Relaxed structures: I4/mcm Fe2B(001) on I4/mmm Sr4As2O(001)

1 cell of Fe2B(001) on 1 of Sr4As2O(001), with [100] along [010]; the film is strained by −4.8% and −4.8% in the plane and +5.2% along its normal. The learned potential PET-MAD placed the film on the substrate, for up to three pairs of terminations. DFT then relaxed up to 6 Å on each side of the interface, with the rest of the substrate held and the rest of the film rigid, and the same atoms of each slab alone.

The interface (6 As, 12 B, 24 Fe, 3 O and 12 Sr atoms), relaxed in r2SCAN+rVV10:
57
Lattice="4.8388 0 0 0 4.8388 0 0 0 50.4" pbc="T T F"
Sr 0.001 0.007 6.914
As 2.416 2.415 7.447
O 0 4.838 9.518
Sr 2.418 0 9.644
Sr 4.836 2.42 9.646
As 2.419 2.419 11.903
Sr 0 0 12.512
Sr 2.419 2.419 15.015
As 0 0 15.624
Sr 2.419 0 17.839
Sr 0 2.419 17.839
O 2.419 2.419 17.839
As 0 0 20.054
Sr 2.419 2.419 20.663
Sr 0 0 23.166
As 2.419 2.419 23.775
O 0.039 0.007 25.83
Sr 2.457 0.007 25.929
Sr 0.053 2.426 25.934
As 2.557 2.432 28.197
Sr 4.795 0.009 28.665
B 3.469 2.519 30.298
Fe 2.563 0.874 31.236
Fe 1.813 3.416 31.186
Fe 0.225 1.606 31.341
Fe 4.335 4.097 31.4
B 3.426 2.484 32.23
B 1.06 0.069 32.53
Fe 4.243 0.93 33.515
Fe 1.903 1.717 33.486
Fe 0.195 3.266 33.522
Fe 2.686 4.057 33.499
B 1.051 0.08 34.501
B 3.465 2.497 34.726
Fe 2.638 0.875 35.7
Fe 0.258 1.671 35.708
Fe 1.845 3.328 35.7
Fe 4.297 4.126 35.708
B 1.052 0.08 36.794
B 3.472 2.499 36.794
Fe 4.28 0.888 37.906
Fe 1.861 1.691 37.906
Fe 0.244 3.307 37.906
Fe 2.664 4.11 37.906
B 1.052 0.08 39.017
B 3.472 2.499 39.017
Fe 2.664 0.888 40.129
Fe 0.244 1.691 40.129
Fe 1.861 3.307 40.129
Fe 4.28 4.11 40.129
B 1.052 0.08 41.241
B 3.472 2.499 41.241
Fe 4.28 0.888 42.353
Fe 1.861 1.691 42.353
Fe 0.244 3.307 42.353
Fe 2.664 4.11 42.353
B 1.052 0.08 43.465

The strained slab of I4/mcm Fe2B(001) alone (12 B and 24 Fe atoms), relaxed in r2SCAN+rVV10:
36
Lattice="4.8388 0 0 0 4.8388 0 0 0 26.88" pbc="T T F"
B 3.496 2.499 7.144
Fe 2.604 0.875 7.915
Fe 0.28 1.607 7.915
Fe 1.872 3.39 7.914
Fe 4.387 4.122 7.915
B 3.496 2.499 8.961
B 1.076 0.079 9.157
Fe 4.285 0.92 10.144
Fe 1.917 1.71 10.143
Fe 0.235 3.288 10.144
Fe 2.706 4.077 10.143
B 1.076 0.079 11.168
B 3.495 2.499 11.331
Fe 2.671 0.88 12.346
Fe 0.276 1.674 12.346
Fe 1.876 3.324 12.346
Fe 4.32 4.118 12.346
B 1.076 0.08 13.44
B 3.495 2.499 13.44
Fe 4.304 0.888 14.552
Fe 1.884 1.691 14.552
Fe 0.268 3.307 14.552
Fe 2.687 4.11 14.552
B 1.076 0.08 15.664
B 3.495 2.499 15.664
Fe 2.687 0.888 16.776
Fe 0.268 1.691 16.776
Fe 1.884 3.307 16.776
Fe 4.304 4.11 16.776
B 1.076 0.08 17.887
B 3.495 2.499 17.887
Fe 4.304 0.888 18.999
Fe 1.884 1.691 18.999
Fe 0.268 3.307 18.999
Fe 2.687 4.11 18.999
B 1.076 0.08 20.111

The interface (6 As, 12 B, 24 Fe, 3 O and 12 Sr atoms), relaxed in r2SCAN+rVV10:
57
Lattice="4.8388 0 0 0 4.8388 0 0 0 50.4" pbc="T T F"
Sr 0.001 0.007 7.103
As 2.416 2.415 7.636
O 0 4.838 9.707
Sr 2.418 0 9.833
Sr 4.836 2.42 9.835
As 2.419 2.419 12.092
Sr 0 0 12.701
Sr 2.419 2.419 15.203
As 0 0 15.813
Sr 2.419 0 18.028
Sr 0 2.419 18.028
O 2.419 2.419 18.028
As 0 0 20.243
Sr 2.419 2.419 20.852
Sr 0 0 23.354
As 2.419 2.419 23.964
O 0.01 0.004 26.01
Sr 2.431 0.003 26.137
Sr 0.004 2.425 26.137
As 2.406 2.4 28.505
Sr 0.07 0.034 28.739
Fe 3.275 3.212 31.048
Fe 2.579 0.929 31.104
Fe 0.754 2.465 31.138
Fe 0.004 0.144 31.413
B 1.702 4.137 32.077
B 4.097 1.759 32.427
Fe 2.473 2.612 33.35
Fe 3.244 0.092 33.383
Fe 0.944 0.903 33.43
Fe 0.136 3.381 33.38
B 4.101 1.739 34.389
B 1.688 4.15 34.614
Fe 0.055 0.137 35.591
Fe 2.514 0.94 35.592
Fe 0.856 2.531 35.59
Fe 3.305 3.318 35.585
B 4.107 1.735 36.681
B 1.688 4.154 36.681
Fe 3.299 0.124 37.793
Fe 0.879 0.927 37.793
Fe 2.496 2.543 37.793
Fe 0.076 3.346 37.793
B 4.107 1.735 38.905
B 1.688 4.154 38.905
Fe 0.076 0.124 40.016
Fe 2.496 0.927 40.016
Fe 0.879 2.543 40.016
Fe 3.299 3.346 40.016
B 4.107 1.735 41.128
B 1.688 4.154 41.128
Fe 3.299 0.124 42.24
Fe 0.879 0.927 42.24
Fe 2.496 2.543 42.24
Fe 0.076 3.346 42.24
B 4.107 1.735 43.352
B 1.688 4.154 43.352

The strained slab of I4/mcm Fe2B(001) alone (12 B and 24 Fe atoms), relaxed in r2SCAN+rVV10:
36
Lattice="4.8388 0 0 0 4.8388 0 0 0 25.6" pbc="T T F"
Fe 0.213 0.211 6.729
Fe 2.634 0.9 6.729
Fe 0.903 2.629 6.73
Fe 3.322 3.319 6.729
B 4.187 1.765 7.862
B 1.767 4.184 7.86
Fe 3.376 0.156 8.949
Fe 0.957 0.954 8.949
Fe 2.579 2.576 8.949
Fe 0.159 3.373 8.949
B 4.187 1.765 10.045
B 1.768 4.184 10.046
Fe 0.161 0.158 11.15
Fe 2.58 0.952 11.15
Fe 0.955 2.577 11.15
Fe 3.374 3.371 11.15
B 4.187 1.765 12.244
B 1.768 4.184 12.244
Fe 3.379 0.153 13.356
Fe 0.96 0.957 13.356
Fe 2.576 2.573 13.356
Fe 0.157 3.376 13.356
B 4.187 1.765 14.468
B 1.768 4.184 14.468
Fe 0.157 0.153 15.579
Fe 2.576 0.957 15.579
Fe 0.96 2.573 15.579
Fe 3.379 3.376 15.579
B 4.187 1.765 16.691
B 1.768 4.184 16.691
Fe 3.379 0.153 17.803
Fe 0.96 0.957 17.803
Fe 2.576 2.573 17.803
Fe 0.157 3.376 17.803
B 4.187 1.765 18.915
B 1.768 4.184 18.915

The interface (6 As, 12 B, 24 Fe, 3 O and 12 Sr atoms), relaxed in r2SCAN+rVV10:
57
Lattice="4.8388 0 0 0 4.8388 0 0 0 50.4" pbc="T T F"
Sr 0.001 0.007 6.957
As 2.416 2.415 7.49
O 0 4.838 9.56
Sr 2.418 0 9.687
Sr 4.836 2.42 9.689
As 2.419 2.419 11.945
Sr 0 0 12.555
Sr 2.419 2.419 15.057
As 0 0 15.667
Sr 2.419 0 17.882
Sr 0 2.419 17.882
O 2.419 2.419 17.882
As 0 0 20.096
Sr 2.419 2.419 20.706
Sr 0 0 23.208
As 2.419 2.419 23.818
O 0.009 4.832 25.778
Sr 4.838 2.412 26.047
Sr 2.428 4.838 26.045
As 2.411 2.425 28.245
Sr 0.136 4.739 29.239
B 0.261 2.218 31.438
B 2.683 4.641 31.44
Fe 3.512 1.389 32.246
Fe 1.862 3.039 32.222
Fe 1.093 0.625 32.269
Fe 4.275 3.807 32.268
B 0.268 2.218 33.377
B 2.684 4.634 33.377
Fe 4.291 0.611 34.465
Fe 1.871 1.403 34.459
Fe 3.5 3.032 34.459
Fe 1.078 3.824 34.462
B 0.266 2.218 35.574
B 2.684 4.636 35.574
Fe 1.073 0.607 36.658
Fe 3.492 1.41 36.658
Fe 1.876 3.026 36.658
Fe 4.295 3.829 36.658
B 0.265 2.218 37.769
B 2.684 4.637 37.769
Fe 4.295 0.607 38.881
Fe 1.876 1.41 38.881
Fe 3.492 3.026 38.881
Fe 1.073 3.829 38.881
B 0.265 2.218 39.993
B 2.684 4.637 39.993
Fe 1.073 0.607 41.105
Fe 3.492 1.41 41.105
Fe 1.876 3.026 41.105
Fe 4.295 3.829 41.105
B 0.265 2.218 42.217
B 2.684 4.637 42.217
Fe 4.295 0.607 43.328
Fe 1.876 1.41 43.328
Fe 3.492 3.026 43.328
Fe 1.073 3.829 43.328

The strained slab of I4/mcm Fe2B(001) alone (12 B and 24 Fe atoms), relaxed in r2SCAN+rVV10:
36
Lattice="4.8388 0 0 0 4.8388 0 0 0 25.6" pbc="T T F"
B 0.271 2.216 7.054
B 2.69 4.635 7.054
Fe 1.088 0.614 7.823
Fe 3.507 1.399 7.822
Fe 1.873 3.033 7.823
Fe 4.292 3.819 7.823
B 0.271 2.216 8.967
B 2.69 4.636 8.967
Fe 4.297 0.609 10.04
Fe 1.878 1.404 10.04
Fe 3.502 3.029 10.04
Fe 1.083 3.823 10.04
B 0.271 2.216 11.148
B 2.69 4.636 11.148
Fe 1.079 0.605 12.244
Fe 3.498 1.408 12.244
Fe 1.882 3.025 12.244
Fe 4.301 3.828 12.244
B 0.271 2.216 13.356
B 2.69 4.636 13.356
Fe 4.301 0.605 14.468
Fe 1.882 1.408 14.468
Fe 3.498 3.025 14.468
Fe 1.079 3.828 14.468
B 0.271 2.216 15.579
B 2.69 4.636 15.579
Fe 1.079 0.605 16.691
Fe 3.498 1.408 16.691
Fe 1.882 3.025 16.691
Fe 4.301 3.828 16.691
B 0.271 2.216 17.803
B 2.69 4.636 17.803
Fe 4.301 0.605 18.915
Fe 1.882 1.408 18.915
Fe 3.498 3.025 18.915
Fe 1.079 3.828 18.915
